Relaxed surfaces of Ba2Sn (C2/m)

Miller indices refer to the conventional cell with roughly a = 19.5 Å, b = 5.9 Å, c = 10.4 Å, beta = 122.2°. A slab's termination, or an adsorbate's site, needn't be the most stable one. Unless it was free, the lattice is the bulk crystal's, which may come from another functional.

A (100) slab (32 Ba and 16 Sn atoms), relaxed in r2SCAN with the first 20 atoms held:
48
Lattice="10.4472 0 0 0 11.864 0 0 0 32.2061" pbc="T T F"
Ba 8.683 2.966 13.78
Ba 8.683 8.898 13.78
Sn 6.914 0 14.074
Sn 1.724 2.966 14.064
Sn 6.914 5.932 14.074
Sn 1.724 8.898 14.064
Ba 3.485 0 14.329
Ba 3.485 5.932 14.329
Ba 0.007 0 16.103
Ba 5.231 2.966 16.103
Ba 0.007 5.932 16.103
Ba 5.231 8.898 16.103
Ba 6.976 0 17.877
Ba 6.976 5.932 17.877
Sn 3.547 0 18.132
Sn 8.737 2.966 18.142
Sn 3.547 5.932 18.132
Sn 8.737 8.898 18.142
Ba 1.778 2.966 18.426
Ba 1.778 8.898 18.426
Ba 10.094 11.636 8.048
Ba 5.097 8.945 8.06
Ba 2.15 3.16 8.513
Sn 3.239 11.664 9.63
Sn 8.3 9.115 9.837
Sn 9.287 2.734 9.852
Sn 3.688 6.035 9.991
Ba 7.266 5.706 10.135
Ba 1.394 8.721 10.38
Ba 6.772 0.283 10.467
Ba 0.518 5.316 11.65
Ba 4.573 3.111 11.828
Ba 0.48 0.386 11.857
Ba 5.06 8.729 11.976
Ba 5.401 8.729 20.23
Ba 9.981 0.386 20.35
Ba 5.888 3.111 20.378
Ba 9.943 5.316 20.557
Ba 3.689 0.283 21.739
Ba 9.067 8.721 21.826
Ba 3.196 5.706 22.071
Sn 6.773 6.035 22.215
Sn 1.174 2.734 22.354
Sn 2.161 9.115 22.369
Sn 7.223 11.664 22.576
Ba 8.311 3.16 23.693
Ba 5.364 8.945 24.146
Ba 0.367 11.636 24.158

A (100) slab (16 Ba and 8 Sn atoms), relaxed in r2SCAN with the first 9 atoms held:
24
Lattice="5.932 0 0 0 10.4472 0 0 0 30.4446" pbc="T T F"
Ba 0 6.976 13.792
Sn 0 3.547 14.048
Sn 2.966 8.737 14.058
Ba 2.966 1.778 14.342
Ba 2.966 5.576 16.103
Ba 0 10.116 16.137
Ba 0 3.466 17.899
Sn 2.966 1.698 18.192
Sn 0 6.955 18.182
Ba 2.966 5.97 7.709
Ba 0 10.07 7.849
Sn 0 6.947 9.731
Sn 2.966 1.673 9.833
Ba 0 3.5 9.959
Ba 2.966 8.705 10.555
Ba 2.966 4.83 11.972
Ba 0 0.427 12.07
Ba 2.966 8.719 18.43
Ba 0 0.157 20.42
Ba 2.966 5.098 20.354
Sn 0 3.496 21.73
Sn 2.966 8.767 21.861
Ba 0 6.992 22.412
Ba 2.966 1.754 22.63

A (001) slab (32 Ba and 16 Sn atoms), relaxed in r2SCAN with the first 24 atoms held:
48
Lattice="10.1636 0 0 3.4622 11.3475 0 0 0 33.4312" pbc="T T F"
Ba 10.494 3 12.749
Ba 12.225 8.674 12.749
Ba 7.044 0.952 12.808
Ba 8.775 6.626 12.808
Sn 1.885 5.627 14.378
Sn 3.616 11.301 14.378
Ba 3.547 2.019 14.732
Ba 5.278 7.693 14.732
Sn 6.939 4.085 15.087
Sn 8.67 9.758 15.087
Ba 6.763 1.038 16.716
Ba 10.213 3.086 16.657
Ba 8.494 6.711 16.716
Ba 11.944 8.76 16.657
Ba 3.446 5.15 17.474
Ba 5.177 10.824 17.474
Sn 3.726 1.964 18.808
Sn 5.457 7.638 18.808
Ba 7.093 4.038 19.14
Ba 8.824 9.712 19.14
Sn 8.73 0.438 19.472
Sn 10.461 6.111 19.472
Ba 10.74 2.925 20.807
Ba 12.471 8.599 20.807
Ba 12.575 8.582 8.04
Ba 7.668 6.879 8.754
Ba 5.968 1.3 8.864
Ba 0.396 0.446 10.099
Sn 8.442 3.629 10.097
Sn 9.994 9.269 10.069
Ba 1.833 5.169 10.185
Sn 4.694 7.852 10.448
Sn 3.368 2.077 11.019
Ba 5.381 4.676 11.916
Ba 6.949 10.15 11.959
Ba 7.629 7.092 21.536
Ba 5.566 10.682 21.519
Ba 5.687 1.287 21.586
Ba 4.012 5.056 21.881
Sn 7.379 3.992 23.164
Sn 8.937 9.666 23.555
Ba 8.811 0.238 23.717
Sn 2.182 2.368 23.812
Sn 3.942 8.292 23.833
Ba 10.854 5.968 23.949
Ba 6.691 6.822 25.177
Ba 5.215 2.281 25.313
Ba 6.053 10.653 25.335

A (20-1) slab (32 Ba and 16 Sn atoms), relaxed in r2SCAN with the first 26 atoms held:
48
Lattice="10.1708 0 0 -3.4597 11.3483 0 0 0 33.4176" pbc="T T F"
Ba 6.62 2.018 12.304
Ba 4.89 7.692 12.304
Ba 2.97 4.006 12.549
Ba 1.24 9.68 12.549
Sn 3.163 0.964 14.198
Sn 1.433 6.638 14.198
Ba -0.404 2.978 14.804
Sn 6.516 5.087 14.849
Ba -2.133 8.652 14.804
Sn 4.786 10.762 14.849
Ba 6.261 1.909 16.19
Ba 4.531 7.583 16.19
Ba 3.068 4.036 16.709
Ba 1.338 9.71 16.709
Ba 1.605 0.489 17.227
Ba -0.125 6.163 17.227
Sn -0.38 2.985 18.569
Ba 6.54 5.095 18.614
Sn -2.11 8.659 18.569
Ba 4.81 10.769 18.614
Sn 4.704 1.434 19.219
Sn 2.974 7.108 19.219
Ba 3.166 4.066 20.869
Ba 1.437 9.74 20.869
Ba 1.247 0.38 21.113
Ba -0.483 6.054 21.113
Ba 7.38 2.877 8.441
Ba 5.799 7.676 8.475
Ba 10.016 0.076 8.552
Ba 1.491 6.452 9.594
Ba 3.594 0.924 9.684
Sn 3.506 10.534 9.793
Sn 5.004 4.735 9.889
Sn -1.67 8.948 10.335
Sn 0.101 3.094 10.392
Ba -1.679 5.746 11.912
Ba 0.199 0.085 12.2
Ba 7.668 2.313 21.218
Ba 6.086 8 21.506
Sn 4.306 10.652 23.025
Sn 6.076 4.798 23.083
Sn -0.597 9.012 23.529
Sn 0.901 3.213 23.624
Ba 4.272 1.474 23.733
Ba 2.916 7.294 23.824
Ba 8.021 2.323 24.866
Ba -1.392 6.07 24.943
Ba -2.974 10.869 24.977
